Relaxed structures: C2/m Ti8Se3(20-1) on Fm-3m Au(110)

2 cells of Ti8Se3(20-1) on 10 of Au(110), with [010] along [1-1-1]; the film is strained by +4.6% and −0.5% in the plane and −1.5% along its normal. The learned potential PET-MAD placed the film on the substrate, for up to three pairs of terminations. DFT then relaxed up to 6 Å on each side of the interface, with the rest of the substrate held and the rest of the film rigid, and the same atoms of each slab alone.

The interface (80 Au, 24 Se and 64 Ti atoms), relaxed in r2SCAN+rVV10:
168
Lattice="5.8147 4.1116 0 -11.6294 12.3348 0 0 0 36" pbc="T T F"
Au -1.447 2.052 6.566
Au 1.46 2.052 6.566
Au -4.355 6.164 6.566
Au -1.448 6.164 6.566
Au 1.46 6.164 6.566
Au -7.262 10.275 6.566
Au -4.355 10.275 6.566
Au -1.447 10.276 6.566
Au -7.262 14.387 6.566
Au -4.355 14.387 6.566
Au -2.903 4.108 7.825
Au 0.005 4.108 7.825
Au 2.912 4.108 7.825
Au -5.81 8.22 7.825
Au -2.903 8.22 7.825
Au 0.005 8.22 7.825
Au -11.625 12.331 7.825
Au -8.717 12.331 7.825
Au -5.81 12.331 7.825
Au -2.903 12.331 7.825
Au -1.45 2.054 9.409
Au 1.458 2.055 9.409
Au -4.357 6.166 9.409
Au -1.45 6.166 9.409
Au 1.458 6.166 9.409
Au -7.264 10.278 9.409
Au -4.357 10.278 9.409
Au -1.45 10.278 9.409
Au -7.264 14.389 9.409
Au -4.357 14.389 9.409
Au 0.002 0.001 10.823
Au -2.906 4.112 10.823
Au 0.001 4.112 10.823
Au 2.909 4.112 10.823
Au -5.813 8.224 10.823
Au -2.906 8.224 10.823
Au 0.002 8.224 10.823
Au -8.72 12.336 10.823
Au -5.813 12.336 10.823
Au -2.906 12.336 10.823
Au -1.383 6.169 12.14
Au 1.507 1.966 12.235
Au -4.392 14.422 12.247
Au -1.47 2.085 12.291
Au -4.359 6.309 12.318
Au -7.294 10.191 12.33
Au -4.343 10.231 12.311
Au -7.242 14.401 12.326
Au 1.473 6.117 12.358
Au -1.423 10.457 12.432
Au -5.914 12.266 13.536
Au -2.659 8.157 13.595
Au 3.037 3.973 13.697
Au -2.696 4.289 13.688
Au 0.259 8.403 13.691
Au -8.817 12.27 13.734
Au -3.01 12.468 13.893
Au 0.257 3.542 14.029
Au -6.015 8.448 14.145
Au -0.051 0.586 14.166
Au -0.601 5.996 14.7
Au -4.762 14.655 15.004
Au 2.274 6.221 15.101
Au -3.926 10.076 15.081
Au -4.375 6.514 15.322
Au -7.481 14.018 15.351
Au -1.206 10.13 15.468
Au -7.849 10.418 15.716
Au -5.342 12.217 16.141
Au -0.914 2.374 16.246
Au -2.134 7.638 16.285
Au 3.425 3.984 16.473
Au -2.478 4.796 16.515
Au 0.652 7.997 16.593
Au -10.114 13.034 16.556
Au 0.508 4.831 16.902
Au -2.634 12.039 16.977
Au -5.623 9.59 17.122
Ti -5.862 7.056 17.72
Au -7.588 12.515 17.754
Au -4.704 14.518 17.769
Ti -2.949 9.496 17.925
Ti 2.449 6.216 17.964
Ti 1.814 2.796 18.148
Ti 5.1 4.846 18.313
Ti -1.166 3.788 18.605
Ti -0.926 6.759 18.563
Ti -7.844 9.909 18.653
Ti -4.865 11.891 18.725
Ti -3.886 4.711 18.834
Se -3.621 7.264 19.245
Se -0.701 9.278 19.294
Ti -9.731 12.48 19.413
Ti -6.893 14.483 19.38
Ti -5.283 9.32 19.811
Ti -2.227 11.436 19.782
Se 3.139 4.268 19.937
Se 0.277 2.214 20.11
Ti -7.014 11.786 20.471
Ti -4.165 13.881 20.474
Ti 0.603 4.78 20.567
Ti -2.335 2.642 20.656
Ti -2.229 5.629 20.822
Ti 0.501 7.642 20.907
Ti -2.331 8.507 21.136
Ti -5.226 6.418 21.157
Ti 5.444 4.161 21.337
Ti 2.546 2.141 21.35
Ti -7.329 9.216 21.818
Ti -4.423 11.286 21.827
Ti -9.231 11.799 22.192
Ti -6.34 13.844 22.178
Se -4.744 8.748 22.271
Se -1.838 10.806 22.267
Se -1.086 3.984 22.528
Se 1.814 6.029 22.519
Ti -3.664 4.457 23.049
Se -6.814 11.494 23.039
Se -3.909 13.558 23.033
Ti -0.754 6.497 23.082
Se 0.896 1.343 23.285
Se 3.803 3.398 23.285
Ti -3.445 7.093 23.783
Ti -0.538 9.149 23.783
Ti -1.673 1.795 23.859
Ti 1.234 3.851 23.859
Ti -5.446 9.74 24.543
Ti -2.538 11.796 24.543
Ti -8.32 13.437 24.484
Ti -5.413 15.493 24.484
Ti -8.283 10.485 24.843
Ti -5.375 12.541 24.843
Ti -1.534 4.567 25.061
Ti 1.373 6.623 25.061
Se -5.766 7.206 25.141
Se -2.858 9.262 25.141
Ti 0.457 1.908 25.816
Ti 3.364 3.964 25.816
Ti -4.171 5.126 25.782
Ti -1.263 7.182 25.782
Se -9.578 12.168 26.355
Se -6.67 14.224 26.355
Ti -2.181 2.463 26.59
Ti 0.727 4.519 26.59
Ti -7.007 8.816 26.823
Ti -4.1 10.872 26.823
Ti -4.011 7.865 27.017
Ti -1.104 9.921 27.017
Ti -6.981 11.72 27.081
Ti -4.073 13.776 27.081
Ti 2.649 1.979 27.635
Ti 5.556 4.034 27.635
Ti -2.006 5.19 27.831
Ti 0.901 7.246 27.831
Se -4.608 5.673 28.364
Se -1.7 7.729 28.364
Ti -0.108 2.632 28.476
Ti 2.799 4.688 28.476
Se -5.7 10.036 28.802
Se -2.793 12.092 28.802
Ti -6.106 7.564 29.036
Ti -3.199 9.62 29.036
Se -2.592 3.009 29.149
Se 0.316 5.065 29.149
Ti -8.218 10.462 29.173
Ti -5.31 12.517 29.173
Se -7.785 12.918 29.465
Se -4.877 14.974 29.465

The strained slab of C2/m Ti8Se3(20-1) alone (24 Se and 64 Ti atoms), relaxed in r2SCAN+rVV10:
88
Lattice="5.8147 4.1116 0 -11.6294 12.3348 0 0 0 25.6" pbc="T T F"
Ti -5.991 7.553 7.141
Ti -3.083 9.609 7.141
Ti 1.895 2.969 7.274
Ti 4.799 5.023 7.274
Ti -0.975 3.811 7.418
Ti 1.931 5.865 7.419
Ti -7.773 9.882 7.692
Ti -4.866 11.939 7.694
Ti -3.748 4.542 7.836
Ti -0.84 6.598 7.836
Se -3.563 7.239 8.065
Se -0.655 9.295 8.065
Ti -9.783 12.473 8.36
Ti -6.875 14.53 8.361
Ti -5.224 9.43 8.775
Ti -2.316 11.486 8.775
Se 0.253 2.204 9.036
Se 3.16 4.261 9.038
Ti -7.053 11.847 9.377
Ti -4.143 13.903 9.377
Ti -2.329 2.679 9.564
Ti 0.578 4.734 9.565
Ti -2.352 5.645 9.808
Ti 0.555 7.701 9.808
Ti -5.256 6.514 9.983
Ti -2.348 8.57 9.983
Ti 2.544 2.12 10.287
Ti 5.451 4.176 10.287
Ti -7.33 9.255 10.795
Ti -4.423 11.311 10.795
Ti -9.248 11.824 11.126
Ti -6.341 13.88 11.125
Se -4.725 8.762 11.214
Se -1.817 10.818 11.214
Se -1.105 4.006 11.486
Se 1.802 6.063 11.486
Ti -3.671 4.473 12.001
Ti -0.764 6.528 12.001
Se -6.82 11.525 11.976
Se -3.912 13.58 11.977
Se 0.891 1.365 12.236
Se 3.799 3.421 12.236
Ti -3.45 7.115 12.733
Ti -0.542 9.171 12.733
Ti -1.678 1.817 12.809
Ti 1.229 3.873 12.809
Ti -8.325 13.459 13.434
Ti -5.417 15.515 13.434
Ti -5.45 9.762 13.493
Ti -2.543 11.818 13.493
Ti -8.287 10.507 13.793
Ti -5.38 12.563 13.793
Ti -1.539 4.59 14.011
Ti 1.369 6.645 14.011
Se -5.77 7.228 14.091
Se -2.863 9.284 14.091
Ti -4.176 5.148 14.732
Ti -1.268 7.204 14.732
Ti 0.452 1.93 14.766
Ti 3.359 3.986 14.766
Se -9.582 12.19 15.305
Se -6.675 14.246 15.305
Ti -2.186 2.486 15.54
Ti 0.722 4.541 15.54
Ti -7.012 8.838 15.773
Ti -4.105 10.894 15.773
Ti -4.016 7.887 15.967
Ti -1.109 9.943 15.967
Ti -6.985 11.742 16.031
Ti -4.078 13.798 16.031
Ti 2.644 2.001 16.585
Ti 5.551 4.057 16.585
Ti -2.01 5.212 16.781
Ti 0.897 7.268 16.781
Se -4.612 5.695 17.314
Se -1.705 7.751 17.314
Ti -0.113 2.654 17.426
Ti 2.795 4.71 17.426
Se -5.705 10.058 17.752
Se -2.797 12.114 17.752
Ti -6.111 7.586 17.986
Ti -3.203 9.642 17.986
Se -2.597 3.031 18.099
Se 0.311 5.087 18.099
Ti -8.222 10.484 18.123
Ti -5.315 12.54 18.123
Se -7.789 12.94 18.415
Se -4.882 14.996 18.415

The interface (80 Au, 24 Se and 64 Ti atoms), relaxed in r2SCAN+rVV10:
168
Lattice="5.8147 4.1116 0 -11.6294 12.3348 0 0 0 38.4" pbc="T T F"
Au -1.447 2.052 7.619
Au 1.46 2.052 7.619
Au -4.355 6.164 7.619
Au -1.448 6.164 7.619
Au 1.46 6.164 7.619
Au -7.262 10.275 7.619
Au -4.355 10.275 7.619
Au -1.447 10.276 7.619
Au -7.262 14.387 7.619
Au -4.355 14.387 7.619
Au -2.903 4.108 8.878
Au 0.005 4.108 8.878
Au 2.912 4.108 8.878
Au -5.81 8.22 8.878
Au -2.903 8.22 8.878
Au 0.005 8.22 8.878
Au -11.625 12.331 8.878
Au -8.717 12.331 8.878
Au -5.81 12.331 8.878
Au -2.903 12.331 8.878
Au -1.45 2.054 10.462
Au 1.458 2.055 10.462
Au -4.357 6.166 10.462
Au -1.45 6.166 10.462
Au 1.458 6.166 10.462
Au -7.264 10.278 10.462
Au -4.357 10.278 10.462
Au -1.45 10.278 10.462
Au -7.264 14.389 10.462
Au -4.357 14.389 10.462
Au 0.002 0.001 11.876
Au -2.906 4.112 11.876
Au 0.001 4.112 11.876
Au 2.909 4.112 11.876
Au -5.813 8.224 11.876
Au -2.906 8.224 11.876
Au 0.002 8.224 11.876
Au -8.72 12.336 11.876
Au -5.813 12.336 11.876
Au -2.906 12.336 11.876
Au -4.389 10.317 13.206
Au -4.314 6.133 13.332
Au 1.415 6.129 13.275
Au -1.467 1.966 13.375
Au 1.417 1.969 13.372
Au -7.265 10.358 13.376
Au -1.327 10.373 13.371
Au -7.307 14.367 13.372
Au -4.377 14.473 13.384
Au -1.416 6.142 13.47
Au -2.74 8.389 14.55
Au -2.919 3.995 14.747
Au -5.816 12.377 14.744
Au -2.777 12.479 14.687
Au -0.121 4.014 14.834
Au 2.852 3.975 14.783
Au -5.744 8.204 14.851
Au 0.016 8.275 14.931
Au -5.919 16.345 14.95
Au -8.792 12.354 14.967
Au -4.152 10.388 15.863
Au 1.317 6.024 16.025
Au -3.55 6.329 16.034
Au 1.172 2.029 16.281
Au -1.619 2.006 16.387
Au -4.356 14.422 16.41
Au -7.401 10.441 16.499
Au -7.181 14.108 16.477
Au -0.338 10.277 17.007
Au -2.535 8.641 17.27
Au -1.131 6.218 17.438
Au -2.567 12.063 17.427
Au 2.977 3.807 17.57
Au 1.705 8.316 17.6
Au -5.462 12.103 17.585
Au -5.442 8.793 17.666
Au -5.843 16.191 18.12
Au -9.109 13.419 18.497
Au -1.476 3.728 18.553
Au 1.346 5.791 18.726
Ti -3.694 6.649 18.815
Ti -0.589 8.432 19.046
Ti 1.057 3.141 19.336
Ti -3.666 9.857 19.332
Ti -6.782 7.469 19.437
Ti 4.042 5.361 19.47
Ti -6.602 10.442 19.468
Ti -3.723 12.574 19.688
Ti -0.831 5.726 20.246
Se -9.096 10.894 20.188
Se -6.272 12.959 20.216
Ti 2.193 7.85 20.251
Ti 3.783 2.723 20.457
Ti 0.815 0.585 20.579
Se -5.262 5.801 20.827
Se -2.408 7.849 20.797
Ti -0.85 3.009 21.288
Ti 1.976 4.98 21.271
Ti -4.946 8.321 21.474
Ti -2.036 10.321 21.548
Ti -7.755 9.127 21.669
Ti -4.956 11.163 21.68
Ti -7.784 12.027 22.082
Ti -4.892 14.088 22.052
Ti -2.993 5.717 22.167
Ti -0.073 7.727 22.155
Ti 1.712 2.496 22.615
Ti 4.611 4.544 22.596
Ti -0.208 5.072 23.024
Ti 2.702 7.116 22.983
Se -10.261 12.325 23.098
Se -7.358 14.388 23.079
Se -6.596 7.534 23.393
Se -3.707 9.592 23.389
Se -0.7 2.717 23.87
Se 2.214 4.771 23.861
Ti -6.282 10.076 23.886
Ti -3.368 12.13 23.879
Se -4.609 4.893 24.102
Se -1.711 6.959 24.105
Ti -8.964 10.656 24.625
Ti -6.057 12.712 24.625
Ti -4.285 7.414 24.701
Ti -1.378 9.47 24.701
Ti -2.21 4.665 25.325
Ti 0.698 6.721 25.325
Ti 0.665 0.968 25.384
Ti 3.572 3.024 25.384
Ti 0.728 3.779 25.68
Ti 3.635 5.835 25.68
Ti -7.043 8.11 25.909
Ti -4.136 10.166 25.909
Se -8.377 12.822 25.992
Se -5.469 14.877 25.992
Ti -6.784 10.739 26.58
Ti -3.877 12.794 26.58
Ti -5.062 5.467 26.666
Ti -2.155 7.523 26.666
Se -0.557 5.452 27.203
Se 2.351 7.508 27.203
Ti -4.785 8.066 27.457
Ti -1.878 10.122 27.457
Ti 2.009 2.121 27.623
Ti 4.916 4.177 27.623
Ti -0.852 2.934 27.92
Ti 2.055 4.99 27.92
Ti -9.601 11.512 27.906
Ti -6.694 13.568 27.906
Ti -2.864 5.533 28.5
Ti 0.043 7.589 28.5
Ti -7.536 8.75 28.68
Ti -4.628 10.806 28.68
Se -7.213 11.273 29.067
Se -4.306 13.329 29.067
Ti -5.634 6.196 29.322
Ti -2.727 8.252 29.322
Se 0.471 1.216 29.548
Se 3.378 3.271 29.548
Ti 0.852 3.7 30.006
Ti 3.759 5.756 30.006
Se -5.229 8.648 30.046
Se -2.322 10.704 30.046
Ti -8.652 13.146 30.111
Ti -5.745 15.202 30.111
Se -1.629 4.109 30.302
Se 1.279 6.164 30.302
Ti -8.892 10.527 30.82
Ti -5.984 12.582 30.82

The strained slab of C2/m Ti8Se3(20-1) alone (24 Se and 64 Ti atoms), relaxed in r2SCAN+rVV10:
88
Lattice="5.8147 4.1116 0 -11.6294 12.3348 0 0 0 25.6" pbc="T T F"
Ti -3.672 6.576 6.952
Ti -0.765 8.632 6.952
Ti -6.558 7.445 7.134
Ti -3.65 9.501 7.134
Ti 1.107 3.323 7.5
Ti 4.014 5.379 7.5
Ti -6.427 10.244 7.517
Ti -3.52 12.3 7.517
Se -9.128 10.872 7.806
Se -6.221 12.928 7.806
Ti -0.829 5.797 8.018
Ti 2.079 7.853 8.019
Ti 0.837 0.698 8.388
Ti 3.745 2.754 8.388
Se -5.303 5.798 8.715
Se -2.396 7.853 8.715
Ti -0.983 3.097 9.063
Ti 1.925 5.153 9.063
Ti -4.96 8.31 9.255
Ti -2.052 10.366 9.255
Ti -7.873 9.199 9.493
Ti -4.965 11.255 9.493
Ti -7.836 12.092 9.74
Ti -4.929 14.147 9.74
Ti -3.004 5.699 9.951
Ti -0.097 7.755 9.951
Ti 1.692 2.535 10.361
Ti 4.599 4.591 10.361
Ti -0.244 5.099 10.777
Ti 2.664 7.154 10.777
Se -10.264 12.343 10.855
Se -7.357 14.399 10.855
Se -6.634 7.569 11.165
Se -3.726 9.625 11.165
Se -0.722 2.746 11.641
Se 2.186 4.801 11.641
Ti -6.299 10.1 11.649
Ti -3.392 12.156 11.649
Se -4.641 4.922 11.897
Se -1.734 6.978 11.897
Ti -8.986 10.682 12.399
Ti -6.079 12.738 12.399
Ti -4.307 7.44 12.475
Ti -1.4 9.496 12.475
Ti -2.232 4.691 13.1
Ti 0.675 6.747 13.1
Ti 0.642 0.995 13.159
Ti 3.55 3.05 13.159
Ti 0.706 3.805 13.454
Ti 3.613 5.861 13.454
Ti -7.065 8.137 13.683
Ti -4.158 10.193 13.683
Se -8.399 12.848 13.767
Se -5.492 14.904 13.767
Ti -5.084 5.494 14.441
Ti -2.177 7.549 14.441
Ti -6.806 10.765 14.354
Ti -3.899 12.821 14.354
Se -0.579 5.478 14.977
Se 2.328 7.534 14.977
Ti -4.808 8.093 15.231
Ti -1.9 10.149 15.231
Ti 1.987 2.147 15.398
Ti 4.894 4.203 15.398
Ti -0.874 2.961 15.695
Ti 2.033 5.017 15.695
Ti -9.623 11.538 15.681
Ti -6.716 13.594 15.681
Ti -2.886 5.56 16.274
Ti 0.021 7.616 16.274
Ti -7.558 8.777 16.455
Ti -4.651 10.832 16.455
Se -7.235 11.3 16.841
Se -4.328 13.356 16.841
Ti -5.656 6.223 17.096
Ti -2.749 8.278 17.096
Se 0.449 1.242 17.322
Se 3.356 3.298 17.322
Ti 0.83 3.726 17.78
Ti 3.737 5.782 17.78
Se -5.252 8.675 17.82
Se -2.344 10.73 17.82
Ti -8.674 13.172 17.886
Ti -5.767 15.228 17.886
Se -1.651 4.135 18.076
Se 1.256 6.191 18.076
Ti -8.914 10.553 18.595
Ti -6.007 12.609 18.595
